Relaxed structures from a DFT study of CHCHCHCHCHCH adsorbed on Co(0001)

They can include metastable forms and reference structures, such as a clean host or a free molecule. Learned potentials proposed many of the starting structures, and made any amorphous part.

A slab (C6Co64H6, net moment 101.6 μB), relaxed in rev-vdW-DF2 with the first 32 atoms held:
76
Lattice="9.913 0 0 -4.9565 8.5849 0 0 0 22.5" pbc="T T F"
Co 0 1.431 6
Co 2.478 1.431 6
Co 4.957 1.431 6
Co 7.435 1.431 6
Co -1.239 3.577 6
Co 1.239 3.577 6
Co 3.717 3.577 6
Co 6.196 3.577 6
Co -2.478 5.723 6
Co 0 5.723 6
Co 2.478 5.723 6
Co 4.957 5.723 6
Co -3.717 7.87 6
Co -1.239 7.87 6
Co 1.239 7.87 6
Co 3.717 7.87 6
Co 1.239 0.715 8.001
Co 3.717 0.715 8.001
Co 6.196 0.715 8.001
Co 8.674 0.715 8.001
Co 0 2.862 8.001
Co 2.478 2.862 8.001
Co 4.957 2.862 8.001
Co 7.435 2.862 8.001
Co -1.239 5.008 8.001
Co 1.239 5.008 8.001
Co 3.717 5.008 8.001
Co 6.196 5.008 8.001
Co -2.478 7.154 8.001
Co 0 7.154 8.001
Co 2.478 7.154 8.001
Co 4.957 7.154 8.001
Co 0.004 1.435 10.039
Co 2.484 1.439 10.033
Co 4.959 1.432 10.03
Co 7.442 1.427 10.024
Co -1.228 3.573 10.032
Co 1.246 3.579 10.013
Co 6.202 3.573 10.026
Co -2.474 5.728 10.02
Co 0.009 5.723 10.036
Co 4.95 5.717 10.026
Co -3.714 7.868 10.031
Co -1.23 7.872 10.037
Co 1.249 7.862 10.043
Co 3.716 7.86 10.033
Co 3.709 3.584 10.052
Co 2.48 5.709 10.077
Co -1.278 5.007 11.948
Co 6.231 5.004 11.942
Co 1.247 0.695 11.957
Co 3.723 0.722 11.963
Co 6.203 0.747 11.956
Co 8.677 0.718 11.958
Co -0.004 2.842 12.006
Co 2.496 2.834 12.033
Co 4.982 2.861 11.97
Co 7.443 2.854 11.961
Co -2.475 7.158 11.967
Co -0.01 7.172 12.005
Co 2.484 7.183 12.036
Co 4.979 7.155 11.962
Co 1.166 5.029 12.101
Co 3.808 5.015 12.052
C 1.271 3.654 13.407
C 1.261 6.372 13.433
H 0.383 3.163 13.909
H 0.373 6.872 13.924
C 2.517 3.395 14.043
C 3.655 4.303 14.014
C 3.65 5.746 14.015
C 2.503 6.641 14.063
H 4.579 3.868 14.417
H 4.572 6.187 14.417
H 2.598 2.55 14.741
H 2.581 7.484 14.764

A slab (C6Co64H6, net moment 102 μB), relaxed in rev-vdW-DF2 with the first 32 atoms held:
76
Lattice="9.913 0 0 -4.9565 8.5849 0 0 0 22.5" pbc="T T F"
Co 0 1.431 6
Co 2.478 1.431 6
Co 4.957 1.431 6
Co 7.435 1.431 6
Co -1.239 3.577 6
Co 1.239 3.577 6
Co 3.717 3.577 6
Co 6.196 3.577 6
Co -2.478 5.723 6
Co 0 5.723 6
Co 2.478 5.723 6
Co 4.957 5.723 6
Co -3.717 7.87 6
Co -1.239 7.87 6
Co 1.239 7.87 6
Co 3.717 7.87 6
Co 1.239 0.715 8.001
Co 3.717 0.715 8.001
Co 6.196 0.715 8.001
Co 8.674 0.715 8.001
Co 0 2.862 8.001
Co 2.478 2.862 8.001
Co 4.957 2.862 8.001
Co 7.435 2.862 8.001
Co -1.239 5.008 8.001
Co 1.239 5.008 8.001
Co 3.717 5.008 8.001
Co 6.196 5.008 8.001
Co -2.478 7.154 8.001
Co 0 7.154 8.001
Co 2.478 7.154 8.001
Co 4.957 7.154 8.001
Co 0.009 1.434 10.036
Co 2.475 1.419 10.027
Co 4.961 1.436 10.034
Co 7.435 1.448 10.039
Co -1.237 3.57 10.049
Co 1.238 3.568 10.028
Co 3.723 3.575 10.026
Co 6.204 3.586 10.04
Co 0 5.728 10.03
Co 2.482 5.726 10.025
Co 4.96 5.73 10.04
Co -1.23 7.874 10.008
Co 1.246 7.874 10.034
Co 3.732 7.867 10.031
Co -2.472 5.722 10.053
Co -3.705 7.87 10.071
Co 8.624 0.697 11.943
Co 2.498 2.853 11.948
Co 1.224 0.718 12.034
Co 3.706 0.696 11.957
Co 6.177 0.723 11.973
Co 0.039 2.88 12.039
Co 4.957 2.855 11.972
Co -1.194 5.016 11.996
Co 1.265 5.018 11.95
Co 3.692 4.991 11.959
Co 6.163 5.01 11.995
Co -2.442 7.126 12.029
Co 2.467 7.149 11.966
Co 4.933 7.136 12.043
Co -0.001 7.16 11.966
Co 7.397 2.877 12.058
C -3.605 6.537 13.444
C -1.314 3.507 13.46
H 8.647 0.792 13.744
C -0.234 1.287 13.751
H 6.239 5.512 13.918
C 0.845 0.367 13.993
H -1.411 4.511 13.957
C 5.469 7.507 14.044
C -0.294 2.701 14.053
H 1.737 0.714 14.534
H 0.41 3.123 14.781
H 4.705 7.193 14.774

A slab (C6Co64H6, net moment 102.3 μB), relaxed in rev-vdW-DF2 with the first 32 atoms held:
76
Lattice="9.913 0 0 -4.9565 8.5849 0 0 0 22.5" pbc="T T F"
Co 0 1.431 6
Co 2.478 1.431 6
Co 4.957 1.431 6
Co 7.435 1.431 6
Co -1.239 3.577 6
Co 1.239 3.577 6
Co 3.717 3.577 6
Co 6.196 3.577 6
Co -2.478 5.723 6
Co 0 5.723 6
Co 2.478 5.723 6
Co 4.957 5.723 6
Co -3.717 7.87 6
Co -1.239 7.87 6
Co 1.239 7.87 6
Co 3.717 7.87 6
Co 1.239 0.715 8.001
Co 3.717 0.715 8.001
Co 6.196 0.715 8.001
Co 8.674 0.715 8.001
Co 0 2.862 8.001
Co 2.478 2.862 8.001
Co 4.957 2.862 8.001
Co 7.435 2.862 8.001
Co -1.239 5.008 8.001
Co 1.239 5.008 8.001
Co 3.717 5.008 8.001
Co 6.196 5.008 8.001
Co -2.478 7.154 8.001
Co 0 7.154 8.001
Co 2.478 7.154 8.001
Co 4.957 7.154 8.001
Co 2.477 1.425 10.049
Co 4.966 1.427 10.013
Co 7.449 1.427 10.023
Co -1.229 3.572 10.032
Co 3.713 3.573 10.041
Co 6.202 3.583 10.021
Co -2.482 5.734 9.996
Co 2.474 5.719 10.039
Co 4.953 5.725 10.032
Co -1.226 7.872 10.039
Co 1.245 7.861 10.024
Co 3.732 7.873 10.034
Co 0.021 1.442 10.05
Co 1.249 3.588 10.082
Co 0.007 5.727 10.062
Co -3.706 7.88 10.052
Co 6.23 0.723 11.939
Co 8.698 0.717 11.971
Co 3.777 0.752 12
Co 2.508 2.847 12.021
Co 7.409 2.84 11.961
Co -0.021 2.884 12.015
Co 4.979 2.876 11.951
Co -1.308 4.937 11.969
Co 3.707 5.001 11.971
Co 6.18 5.001 11.955
Co -2.467 7.097 11.963
Co 4.963 7.149 11.977
Co 0.025 7.181 12.021
Co 2.507 7.165 11.956
Co 1.226 0.686 12.07
Co 1.242 5.031 12.083
C -0.179 4.481 13.442
C 2.459 1.172 13.481
C -1.204 7.562 13.736
H -2.115 6.901 13.842
C 3.542 0.406 14.009
H 2.324 2.147 14.018
H -0.086 3.504 13.988
C 0.458 5.566 14.111
C 0.078 6.966 14.066
H 0.769 7.633 14.596
H 4.23 0.875 14.726
H 1.224 5.335 14.866

A slab (C6Co64H6, net moment 101.3 μB), relaxed in rev-vdW-DF2 with the first 32 atoms held:
76
Lattice="9.913 0 0 -4.9565 8.5849 0 0 0 22.5" pbc="T T F"
Co 0 1.431 6
Co 2.478 1.431 6
Co 4.957 1.431 6
Co 7.435 1.431 6
Co -1.239 3.577 6
Co 1.239 3.577 6
Co 3.717 3.577 6
Co 6.196 3.577 6
Co -2.478 5.723 6
Co 0 5.723 6
Co 2.478 5.723 6
Co 4.957 5.723 6
Co -3.717 7.87 6
Co -1.239 7.87 6
Co 1.239 7.87 6
Co 3.717 7.87 6
Co 1.239 0.715 8.001
Co 3.717 0.715 8.001
Co 6.196 0.715 8.001
Co 8.674 0.715 8.001
Co 0 2.862 8.001
Co 2.478 2.862 8.001
Co 4.957 2.862 8.001
Co 7.435 2.862 8.001
Co -1.239 5.008 8.001
Co 1.239 5.008 8.001
Co 3.717 5.008 8.001
Co 6.196 5.008 8.001
Co -2.478 7.154 8.001
Co 0 7.154 8.001
Co 2.478 7.154 8.001
Co 4.957 7.154 8.001
Co 2.469 1.42 10.033
Co 4.957 1.436 10.025
Co 7.445 1.424 10.03
Co -1.241 3.569 10.031
Co 1.245 3.579 10.017
Co 3.727 3.577 10.023
Co 6.204 3.582 10.03
Co -2.47 5.717 10.043
Co -0.004 5.714 10.042
Co 2.484 5.732 10.033
Co 4.964 5.737 10.035
Co -1.231 7.869 10.027
Co 1.244 7.866 10.031
Co 3.724 7.877 10.028
Co -0.007 1.399 10.055
Co -3.715 7.879 10.065
Co 6.163 0.726 11.948
Co 2.513 2.877 11.944
Co 3.733 0.706 11.958
Co 0.079 2.862 11.957
Co 4.969 2.864 11.969
Co 7.379 2.853 12.021
Co -1.216 4.972 12.034
Co 1.269 5.018 11.951
Co 3.729 4.99 11.954
Co 6.183 5.014 11.962
Co -2.447 7.132 11.961
Co -0.003 7.137 11.959
Co 2.465 7.149 12.003
Co 4.988 7.136 12.041
Co 1.299 0.742 12.089
Co 8.599 0.774 12.131
C -1.241 3.413 13.347
C 3.702 7.889 13.369
C -0.913 2.01 13.752
C 0.547 1.629 13.862
H 2.824 7.356 13.863
C 4.95 7.749 14.049
C 0.942 0.262 14.086
H -1.374 4.165 14.155
H 1.218 2.385 14.295
H 1.867 0.097 14.647
H 8.382 1.622 14.581
H 5.103 6.926 14.759
